Relaxed structures: TiPtAu

In TiPtAu, every Au atom was replaced by Cu, Pd, Ag or Hg. Each began in the structure of TiPtAu, and the atoms and the lattice relaxed within its symmetry.

TiPtAu (P4/nmm), relaxed in SG4 (VASP):
{"group": "P4/nmm", "origin": 2, "cell": {"a": 3.345, "c": 8.472}, "sites": [["Au", "2c", 0.25, 0.25, 0.412], ["Pt", "2c", 0.25, 0.25, 0.09], ["Ti", "2c", 0.25, 0.25, 0.7659]]}

TiPtAu (P4/nmm), relaxed in LDA (GPAW):
{"group": "P4/nmm", "origin": 2, "cell": {"a": 3.326, "c": 8.425}, "sites": [["Au", "2c", 0.25, 0.25, 0.4106], ["Pt", "2c", 0.25, 0.25, 0.0892], ["Ti", "2c", 0.25, 0.25, 0.7667]]}

TiPtAu (P4/nmm), relaxed in HSE12s (our DFT code):
{"group": "P4/nmm", "origin": 2, "cell": {"a": 3.354, "c": 8.543}, "sites": [["Au", "2c", 0.25, 0.25, 0.4115], ["Pt", "2c", 0.25, 0.25, 0.0914], ["Ti", "2c", 0.25, 0.25, 0.7693]]}

TiPtAu (P4/nmm), relaxed in vdW-DF2 (SIESTA):
{"group": "P4/nmm", "origin": 2, "cell": {"a": 3.467, "c": 9.039}, "sites": [["Au", "2c", 0.25, 0.25, 0.4088], ["Pt", "2c", 0.25, 0.25, 0.0936], ["Ti", "2c", 0.25, 0.25, 0.7732]]}

TiPtCu (P4/nmm), relaxed in SG4 (VASP):
{"group": "P4/nmm", "origin": 2, "cell": {"a": 3.26, "c": 8.069}, "sites": [["Cu", "2c", 0.25, 0.25, 0.4296], ["Pt", "2c", 0.25, 0.25, 0.1041], ["Ti", "2c", 0.25, 0.25, 0.7496]]}

TiPtCu (P4/nmm), relaxed in HSE12s (our DFT code):
{"group": "P4/nmm", "origin": 2, "cell": {"a": 3.284, "c": 8.119}, "sites": [["Cu", "2c", 0.25, 0.25, 0.4303], ["Pt", "2c", 0.25, 0.25, 0.1049], ["Ti", "2c", 0.25, 0.25, 0.7545]]}

TiPtCu (P4/nmm), relaxed in vdW-DF2 (SIESTA):
{"group": "P4/nmm", "origin": 2, "cell": {"a": 3.382, "c": 8.437}, "sites": [["Cu", "2c", 0.25, 0.25, 0.4333], ["Pt", "2c", 0.25, 0.25, 0.1112], ["Ti", "2c", 0.25, 0.25, 0.7498]]}

TiPtPd (P4/nmm), relaxed in PBEsol (our DFT code):
{"group": "P4/nmm", "origin": 2, "cell": {"a": 3.248, "c": 8.602}, "sites": [["Pd", "2c", 0.25, 0.25, 0.4112], ["Pt", "2c", 0.25, 0.25, 0.0973], ["Ti", "2c", 0.25, 0.25, 0.7535]]}

TiPtPd (P4/nmm), relaxed in SG4 (VASP):
{"group": "P4/nmm", "origin": 2, "cell": {"a": 3.246, "c": 8.606}, "sites": [["Pd", "2c", 0.25, 0.25, 0.4111], ["Pt", "2c", 0.25, 0.25, 0.0968], ["Ti", "2c", 0.25, 0.25, 0.7537]]}

TiPtPd (P4/nmm), relaxed in HSE12s (our DFT code):
{"group": "P4/nmm", "origin": 2, "cell": {"a": 3.238, "c": 8.747}, "sites": [["Pd", "2c", 0.25, 0.25, 0.4083], ["Pt", "2c", 0.25, 0.25, 0.0982], ["Ti", "2c", 0.25, 0.25, 0.7551]]}

TiPtPd (P4/nmm), relaxed in HSE06 (our DFT code):
{"group": "P4/nmm", "origin": 2, "cell": {"a": 3.245, "c": 8.743}, "sites": [["Pd", "2c", 0.25, 0.25, 0.4087], ["Pt", "2c", 0.25, 0.25, 0.0982], ["Ti", "2c", 0.25, 0.25, 0.7545]]}

TiPtPd (P4/nmm), relaxed in vdW-DF2 (SIESTA):
{"group": "P4/nmm", "origin": 2, "cell": {"a": 3.363, "c": 9.094}, "sites": [["Pd", "2c", 0.25, 0.25, 0.4092], ["Pt", "2c", 0.25, 0.25, 0.1011], ["Ti", "2c", 0.25, 0.25, 0.755]]}

TiPtAg (P4/nmm), relaxed in SG4 (VASP):
{"group": "P4/nmm", "origin": 2, "cell": {"a": 3.344, "c": 8.514}, "sites": [["Ag", "2c", 0.25, 0.25, 0.4172], ["Pt", "2c", 0.25, 0.25, 0.0935], ["Ti", "2c", 0.25, 0.25, 0.7713]]}

TiPtAg (P4/nmm), relaxed in HSE12s (our DFT code):
{"group": "P4/nmm", "origin": 2, "cell": {"a": 3.358, "c": 8.661}, "sites": [["Ag", "2c", 0.25, 0.25, 0.416], ["Pt", "2c", 0.25, 0.25, 0.094], ["Ti", "2c", 0.25, 0.25, 0.7784]]}

TiPtAg (P4/nmm), relaxed in vdW-DF2 (SIESTA):
{"group": "P4/nmm", "origin": 2, "cell": {"a": 3.475, "c": 9.046}, "sites": [["Ag", "2c", 0.25, 0.25, 0.4162], ["Pt", "2c", 0.25, 0.25, 0.0983], ["Ti", "2c", 0.25, 0.25, 0.7792]]}

TiPtHg (P4/nmm), relaxed in PBEsol (our DFT code):
{"group": "P4/nmm", "origin": 2, "cell": {"a": 3.343, "c": 9.268}, "sites": [["Hg", "2c", 0.25, 0.25, 0.4013], ["Pt", "2c", 0.25, 0.25, 0.0852], ["Ti", "2c", 0.25, 0.25, 0.7924]]}

TiPtHg (P4/nmm), relaxed in SG4 (VASP):
{"group": "P4/nmm", "origin": 2, "cell": {"a": 3.337, "c": 9.309}, "sites": [["Hg", "2c", 0.25, 0.25, 0.4006], ["Pt", "2c", 0.25, 0.25, 0.0844], ["Ti", "2c", 0.25, 0.25, 0.7926]]}

TiPtHg (P4/nmm), relaxed in LDA (GPAW):
{"group": "P4/nmm", "origin": 2, "cell": {"a": 3.32, "c": 9.141}, "sites": [["Hg", "2c", 0.25, 0.25, 0.4023], ["Pt", "2c", 0.25, 0.25, 0.0852], ["Ti", "2c", 0.25, 0.25, 0.7912]]}

TiPtHg (P4/nmm), relaxed in r2SCAN+SOC (our DFT code):
{"group": "P4/nmm", "origin": 2, "cell": {"a": 3.371, "c": 9.289}, "sites": [["Hg", "2c", 0.25, 0.25, 0.4016], ["Pt", "2c", 0.25, 0.25, 0.086], ["Ti", "2c", 0.25, 0.25, 0.7936]]}

TiPtHg (P4/nmm), relaxed in HSE12s (our DFT code):
{"group": "P4/nmm", "origin": 2, "cell": {"a": 3.317, "c": 9.704}, "sites": [["Hg", "2c", 0.25, 0.25, 0.3957], ["Pt", "2c", 0.25, 0.25, 0.0846], ["Ti", "2c", 0.25, 0.25, 0.8]]}

TiPtHg (P4/nmm), relaxed in HSE06 (our DFT code):
{"group": "P4/nmm", "origin": 2, "cell": {"a": 3.323, "c": 9.671}, "sites": [["Hg", "2c", 0.25, 0.25, 0.3961], ["Pt", "2c", 0.25, 0.25, 0.0847], ["Ti", "2c", 0.25, 0.25, 0.7989]]}

TiPtHg (P4/nmm), relaxed in vdW-DF2 (SIESTA) (doubtful: it relaxed to a cell whose proportions differ from the given one's by over 8%):
{"group": "P4/nmm", "origin": 2, "cell": {"a": 3.406, "c": 10.567}, "sites": [["Hg", "2c", 0.25, 0.25, 0.3792], ["Pt", "2c", 0.25, 0.25, 0.0867], ["Ti", "2c", 0.25, 0.25, 0.8033]]}

TiPtHg (P4/nmm), held on the lattice of TiPtAu, relaxed in r2SCAN (our DFT code):
{"group": "P4/nmm", "origin": 2, "cell": {"a": 3.372, "c": 8.538}, "sites": [["Hg", "2c", 0.25, 0.25, 0.4104], ["Pt", "2c", 0.25, 0.25, 0.0884], ["Ti", "2c", 0.25, 0.25, 0.7823]]}

TiPtHg (P4/nmm), held on the lattice of TiPtAu, relaxed in PBEsol (our DFT code):
{"group": "P4/nmm", "origin": 2, "cell": {"a": 3.35, "c": 8.472}, "sites": [["Hg", "2c", 0.25, 0.25, 0.4102], ["Pt", "2c", 0.25, 0.25, 0.0871], ["Ti", "2c", 0.25, 0.25, 0.7801]]}

TiPtHg (P4/nmm), held on the lattice of TiPtAu, relaxed in SG4 (VASP):
{"group": "P4/nmm", "origin": 2, "cell": {"a": 3.346, "c": 8.471}, "sites": [["Hg", "2c", 0.25, 0.25, 0.4097], ["Pt", "2c", 0.25, 0.25, 0.0864], ["Ti", "2c", 0.25, 0.25, 0.7801]]}

TiPtHg (P4/nmm), held on the lattice of TiPtAu, relaxed in HSE12s (our DFT code):
{"group": "P4/nmm", "origin": 2, "cell": {"a": 3.354, "c": 8.544}, "sites": [["Hg", "2c", 0.25, 0.25, 0.4103], ["Pt", "2c", 0.25, 0.25, 0.0886], ["Ti", "2c", 0.25, 0.25, 0.7848]]}

TiPtHg (P4/nmm), held on the lattice of TiPtAu, relaxed in HSE06 (our DFT code):
{"group": "P4/nmm", "origin": 2, "cell": {"a": 3.359, "c": 8.542}, "sites": [["Hg", "2c", 0.25, 0.25, 0.4104], ["Pt", "2c", 0.25, 0.25, 0.0883], ["Ti", "2c", 0.25, 0.25, 0.7838]]}

TiPtHg (P4/nmm), held on the lattice of TiPtAu, relaxed in vdW-DF2 (SIESTA):
{"group": "P4/nmm", "origin": 2, "cell": {"a": 3.466, "c": 9.044}, "sites": [["Hg", "2c", 0.25, 0.25, 0.4101], ["Pt", "2c", 0.25, 0.25, 0.0913], ["Ti", "2c", 0.25, 0.25, 0.7862]]}
